Relaxed crystal structures

MnB2O4 (C2), relaxed in r2SCAN+U:
{"group": "C2", "cell": {"a": 7.614, "b": 4.295, "c": 7.2, "beta": 94.79}, "sites": [["Mn", "4c", 0.9884, 0.66, 0.255], ["B", "4c", 0.1684, 0.1404, 0.0559], ["B", "4c", 0.1679, 0.1905, 0.4408], ["O", "2a", 0, -0.0214, 0], ["O", "2b", 0, 0.3125, 0.5], ["O", "4c", 0.1936, 0.398, 0.9268], ["O", "4c", 0.1744, 0.2868, 0.2422], ["O", "4c", 0.1817, 0.855, 0.4593]]}

MnHfO3 (Pna21), relaxed in r2SCAN+U:
{"group": "Pna2_1", "cell": {"a": 5.553, "b": 5.39, "c": 7.849}, "sites": [["Mn", "4a", 0.4642, 0.5063, 0.882], ["Hf", "4a", 0.015, 0.5005, 0.1176], ["O", "4a", 0.0638, 0.3745, 0.8594], ["O", "4a", 0.3523, 0.3364, 0.1661], ["O", "4a", 0.2232, 0.8009, 0.032]]}
